Relaxed structures: P-3m1 Ti2O(01-11) on P3221 SiO2(01-11)

6 cells of Ti2O(01-11) on 3 of SiO2(01-11), with [10-1-1] along [1-213]; the film is strained by +4.7% and −0.9% in the plane and −0.5% along its normal. The learned potential PET-MAD placed the film on the substrate, for up to three pairs of terminations. DFT then relaxed up to 6 Å on each side of the interface, with the rest of the substrate held and the rest of the film rigid, and the same atoms of each slab alone.

The interface (144 O, 54 Si and 72 Ti atoms), relaxed in r2SCAN+rVV10:
270
Lattice="-2.437 6.8404 0 -12.185 -6.8404 0 0 0 44.8" pbc="T T F"
O -13.514 -1.362 6.502
O -8.64 -1.362 6.502
O -3.766 -1.362 6.502
O -10.377 -3.368 7.301
O -7.94 3.472 7.301
O -3.065 3.472 7.301
Si -9.454 -2.025 7.617
Si -4.58 -2.025 7.617
Si -2.143 4.815 7.617
O -12.298 -5.225 7.767
O -9.861 1.616 7.767
O -4.987 1.616 7.767
Si -10.875 -4.575 8.187
Si -8.438 2.265 8.187
Si -3.564 2.265 8.187
O -12.319 0.99 8.315
O -7.445 0.99 8.315
O -2.571 0.99 8.315
O -10.539 -0.976 8.406
O -5.665 -0.976 8.406
O -3.228 5.864 8.406
Si -10.815 0.562 8.472
Si -5.941 0.562 8.472
Si -1.067 0.562 8.472
O -13.479 -2.534 8.975
O -8.605 -2.534 8.975
O -6.168 4.306 8.975
O -11.085 -4.132 9.748
O -8.648 2.708 9.748
O -3.774 2.708 9.748
O -10.47 0.84 10.418
O -5.596 0.84 10.418
O -0.722 0.84 10.418
Si -13.465 -2.137 10.506
Si -8.591 -2.137 10.506
Si -6.154 4.703 10.506
O -12.473 -0.868 10.789
O -7.599 -0.867 10.789
O -2.725 -0.868 10.789
Si -12.012 -4.604 10.94
Si -9.575 2.236 10.94
Si -4.701 2.236 10.94
O -10.006 -1.704 11.141
O -5.132 -1.704 11.141
O -2.695 5.136 11.141
O -13.042 -3.454 11.369
O -8.168 -3.454 11.369
Si -11.025 -0.511 11.36
Si -6.151 -0.511 11.36
Si -1.277 -0.511 11.36
O -5.731 3.386 11.369
O -11.078 -4.918 12.195
O -8.641 1.922 12.195
O -3.767 1.922 12.195
O -11.078 -0.194 12.936
O -6.204 -0.194 12.936
O -1.33 -0.194 12.936
Si -11.053 -4.657 13.791
Si -8.616 2.183 13.791
Si -3.742 2.183 13.791
O -12.947 -1.725 13.939
O -8.073 -1.725 13.939
O -3.199 -1.725 13.939
O -10.093 -3.396 14.111
O -7.656 3.445 14.111
O -2.782 3.444 14.111
Si -12.012 -0.438 14.226
Si -7.138 -0.438 14.226
Si -2.264 -0.438 14.226
O -12.53 -4.321 14.341
O -10.093 2.519 14.341
O -5.219 2.519 14.341
O -12.947 0.849 14.513
O -8.073 0.849 14.513
O -3.199 0.849 14.513
Si -13.49 -3.06 14.662
Si -8.616 -3.06 14.662
Si -6.179 3.78 14.662
O -11.078 -0.683 15.517
O -6.204 -0.683 15.517
O -1.33 -0.683 15.517
O -13.515 -2.799 16.257
O -8.641 -2.799 16.257
O -6.204 4.042 16.257
Si -11.053 -0.421 17.112
Si -6.179 -0.421 17.112
Si -1.305 -0.421 17.112
O -10.51 -4.33 17.261
O -8.073 2.51 17.261
O -3.199 2.51 17.261
O -10.093 0.84 17.433
O -5.219 0.84 17.433
O -0.345 0.84 17.433
Si -9.575 -3.043 17.548
Si -7.138 3.797 17.548
Si -2.264 3.797 17.548
O -12.53 -0.085 17.663
O -7.656 -0.085 17.663
O -2.782 -0.085 17.663
O -10.51 -1.756 17.835
O -5.636 -1.756 17.835
O -3.199 5.085 17.835
Si -11.053 -5.665 17.983
Si -8.616 1.176 17.983
Si -3.742 1.176 17.983
O -8.641 -3.287 18.838
O -6.204 3.553 18.838
O -1.33 3.553 18.838
O -11.078 -5.403 19.579
O -8.641 1.437 19.579
O -3.767 1.437 19.579
Si -8.636 -3.062 20.443
Si -13.461 -3.022 20.436
O -5.801 -0.034 20.411
Si -6.162 3.874 20.432
O -10.528 -0.13 20.552
O -7.687 -1.795 20.704
O -12.516 -1.753 20.786
O -0.647 -0.105 20.811
Si -9.589 1.15 20.838
Si -4.804 1.182 20.788
O -5.16 5.103 20.774
Si -11.93 -5.611 20.954
O -10.103 -2.72 21.034
O -5.191 -2.566 20.97
O -2.766 4.122 20.953
O -12.906 -4.354 21.127
O -8.079 -4.402 21.143
O -5.622 2.528 21.14
Si -6.238 -1.359 21.233
Si -11.038 -1.434 21.355
Si -3.689 5.36 21.392
O -8.575 0.814 22.034
O -3.965 0.708 22.068
O -11.033 -5.694 22.32
O -6.345 -1.03 22.812
O -11.018 -1.078 22.956
O -3.711 5.433 23.018
O -2.538 2.428 23.374
O -12.912 -2.66 23.511
Si -3.641 1.274 23.533
Si -8.447 1.352 23.543
O -7.318 2.484 23.611
O -8.339 -2.526 23.815
Si -11 -5.57 23.942
O -9.896 1.846 23.993
Si -7.271 -1.335 24.103
Si -12.031 -1.481 24.162
O -4.915 1.788 24.334
Si -4.627 5.515 24.336
O -2.974 0.078 24.384
Si -1.475 3.044 24.443
O -9.896 -4.539 24.523
O -8.094 0.05 24.49
O -5.678 4.312 24.498
O -12.418 -5.04 24.597
O -12.987 -0.195 24.558
Si -8.375 -3.879 24.776
Si -6.208 2.72 24.824
O -6.369 -1.776 25.347
O -11.415 -1.997 25.605
O -3.787 5.53 25.767
Ti -12.13 -3.781 26.734
Ti -2.622 4.003 26.807
Ti -5.816 -0.571 26.889
Ti -8.823 0.759 26.873
Ti -9.318 -4.857 26.977
O -10.728 0.126 26.955
O -4.542 3.173 27.034
Ti -5.526 5.093 26.996
O -11.155 -5.771 27.068
Ti -7.011 -3.025 27.072
Ti -9.916 -2.009 27.123
O -8.092 -1.121 27.103
Ti -12.625 -0.891 27.145
O -1.766 2.03 27.123
O -4.953 -2.435 27.226
Ti -0.846 0.112 27.2
Ti -3.776 1.281 27.276
Ti -6.606 2.471 27.314
Ti -11.063 -5.473 29.123
Ti -7.802 -0.918 29.102
Ti -10.687 0.208 29.089
Ti -1.703 2.449 29.126
Ti -4.561 3.531 29.108
O -6.921 -2.948 29.208
Ti -4.965 -2.102 29.203
O -9.781 -1.787 29.2
O -12.617 -0.676 29.208
O -0.808 0.434 29.21
Ti -11.694 -2.697 29.349
O -3.622 1.54 29.274
Ti -8.841 -3.793 29.407
Ti -2.738 -0.476 29.434
Ti -8.489 1.871 29.427
O -6.51 2.723 29.351
Ti -2.335 5.235 29.38
Ti -5.601 0.683 29.454
Ti -6.829 -2.648 31.347
Ti -9.665 -1.499 31.328
Ti -12.504 -0.377 31.328
Ti -0.715 0.751 31.338
Ti -3.557 1.896 31.343
Ti -6.409 3.054 31.369
O -8.761 -3.507 31.495
O -11.596 -2.372 31.469
O -2.648 -0.11 31.5
O -5.497 1.037 31.51
O -8.346 2.187 31.502
O -2.25 5.597 31.479
Ti -10.682 -4.4 31.663
Ti -4.589 -0.98 31.663
Ti -7.432 0.16 31.663
Ti -10.275 1.3 31.663
Ti -1.34 3.58 31.663
Ti -4.183 4.72 31.663
Ti -8.658 -3.164 33.585
Ti -11.502 -2.024 33.585
Ti -2.566 0.256 33.585
Ti -5.409 1.396 33.585
Ti -8.252 2.536 33.585
Ti -2.16 5.956 33.585
O -10.581 -4.06 33.746
O -13.425 -2.92 33.746
O -4.489 -0.64 33.746
O -7.332 0.5 33.746
O -10.175 1.64 33.746
O -4.083 5.06 33.746
Ti -12.522 -4.936 33.884
Ti -6.429 -1.516 33.884
Ti -9.273 -0.376 33.884
Ti -12.116 0.764 33.884
Ti -3.18 3.044 33.884
Ti -6.023 4.185 33.884
Ti -10.476 -3.729 35.818
Ti -13.319 -2.589 35.818
Ti -4.384 -0.309 35.818
Ti -7.227 0.832 35.818
Ti -10.07 1.972 35.818
Ti -3.978 5.392 35.818
O -12.416 -4.571 35.941
O -6.324 -1.151 35.941
O -9.167 -0.011 35.941
O -12.01 1.129 35.941
O -3.075 3.409 35.941
O -5.918 4.549 35.941
Ti -8.271 -2.014 36.118
Ti -11.114 -0.873 36.118
Ti -13.958 0.266 36.118
Ti -2.179 1.407 36.118
Ti -5.022 2.547 36.118
Ti -7.865 3.687 36.118
Ti -12.373 -4.455 37.975
Ti -6.28 -1.035 37.975
Ti -9.123 0.105 37.975
Ti -11.966 1.245 37.975
Ti -3.031 3.526 37.975
Ti -5.874 4.666 37.975
Ti -7.303 -3.701 38.239
Ti -10.146 -2.561 38.239
Ti -12.989 -1.421 38.239
Ti -1.21 -0.281 38.239
Ti -4.053 0.859 38.239
Ti -6.896 1.999 38.239
O -11.48 -6.416 38.337
O -5.387 -2.996 38.337
O -8.23 -1.856 38.337
O -11.074 -0.716 38.337
O -2.138 1.564 38.337
O -4.981 2.704 38.337

The strained slab of P-3m1 Ti2O(01-11) alone (36 O and 72 Ti atoms), relaxed in r2SCAN+rVV10:
108
Lattice="-2.437 6.8404 0 -12.185 -6.8404 0 0 0 25.6" pbc="T T F"
O -11.118 -5.745 7.062
O -5.025 -2.325 7.061
O -7.869 -1.185 7.062
O -10.712 -0.045 7.061
O -1.776 2.236 7.061
O -4.619 3.376 7.062
Ti -9.184 -4.998 7.159
Ti -12.028 -3.858 7.158
Ti -3.093 -1.577 7.158
Ti -5.936 -0.438 7.159
Ti -8.779 0.702 7.158
Ti -2.686 4.122 7.159
Ti -6.97 -3.103 7.425
Ti -9.813 -1.962 7.426
Ti -12.656 -0.823 7.426
Ti -0.878 0.318 7.426
Ti -3.719 1.456 7.426
Ti -6.564 2.598 7.425
Ti -11.072 -5.553 9.277
Ti -4.98 -2.132 9.277
Ti -7.823 -0.992 9.277
Ti -10.666 0.148 9.277
Ti -1.73 2.427 9.277
Ti -4.574 3.568 9.277
O -6.926 -2.973 9.459
O -9.769 -1.833 9.459
O -12.613 -0.693 9.459
O -0.833 0.447 9.459
O -3.677 1.588 9.459
O -6.52 2.727 9.459
Ti -8.872 -3.849 9.598
Ti -11.715 -2.709 9.598
Ti -2.78 -0.429 9.598
Ti -5.623 0.711 9.598
Ti -8.466 1.851 9.598
Ti -2.374 5.271 9.598
Ti -6.828 -2.641 11.518
Ti -9.671 -1.501 11.518
Ti -12.515 -0.361 11.518
Ti -0.736 0.779 11.518
Ti -3.579 1.919 11.518
Ti -6.422 3.059 11.518
O -8.768 -3.516 11.676
O -11.611 -2.376 11.676
O -2.675 -0.096 11.676
O -5.518 1.044 11.676
O -8.362 2.184 11.676
O -2.269 5.604 11.676
Ti -10.703 -4.399 11.839
Ti -4.61 -0.978 11.839
Ti -7.454 0.162 11.839
Ti -10.297 1.302 11.839
Ti -1.361 3.582 11.839
Ti -4.204 4.722 11.839
Ti -8.68 -3.163 13.761
Ti -11.523 -2.023 13.761
Ti -2.587 0.257 13.761
Ti -5.43 1.397 13.761
Ti -8.274 2.537 13.761
Ti -2.181 5.958 13.761
O -10.603 -4.059 13.922
O -13.446 -2.918 13.922
O -4.51 -0.638 13.922
O -7.353 0.502 13.922
O -10.197 1.642 13.922
O -4.104 5.062 13.922
Ti -12.543 -4.934 14.06
Ti -6.451 -1.514 14.06
Ti -9.294 -0.374 14.06
Ti -12.137 0.766 14.06
Ti -3.201 3.046 14.06
Ti -6.045 4.186 14.06
Ti -10.498 -3.727 15.994
Ti -13.341 -2.587 15.994
Ti -4.405 -0.307 15.994
Ti -7.248 0.833 15.994
Ti -10.091 1.973 15.994
Ti -3.999 5.393 15.994
O -12.438 -4.57 16.117
O -6.345 -1.149 16.117
O -9.188 -0.009 16.117
O -12.031 1.131 16.117
O -3.096 3.411 16.117
O -5.939 4.551 16.117
Ti -8.293 -2.012 16.294
Ti -11.136 -0.872 16.294
Ti -13.979 0.268 16.294
Ti -2.2 1.408 16.294
Ti -5.043 2.548 16.294
Ti -7.886 3.688 16.294
Ti -12.394 -4.453 18.151
Ti -6.301 -1.033 18.151
Ti -9.145 0.107 18.151
Ti -11.988 1.247 18.151
Ti -3.052 3.527 18.151
Ti -5.895 4.667 18.151
Ti -7.324 -3.699 18.415
Ti -10.167 -2.559 18.415
Ti -13.01 -1.419 18.415
Ti -1.232 -0.279 18.415
Ti -4.075 0.861 18.415
Ti -6.918 2.001 18.415
O -11.501 -6.415 18.513
O -5.409 -2.994 18.513
O -8.252 -1.854 18.513
O -11.095 -0.714 18.513
O -2.159 1.566 18.513
O -5.002 2.706 18.513
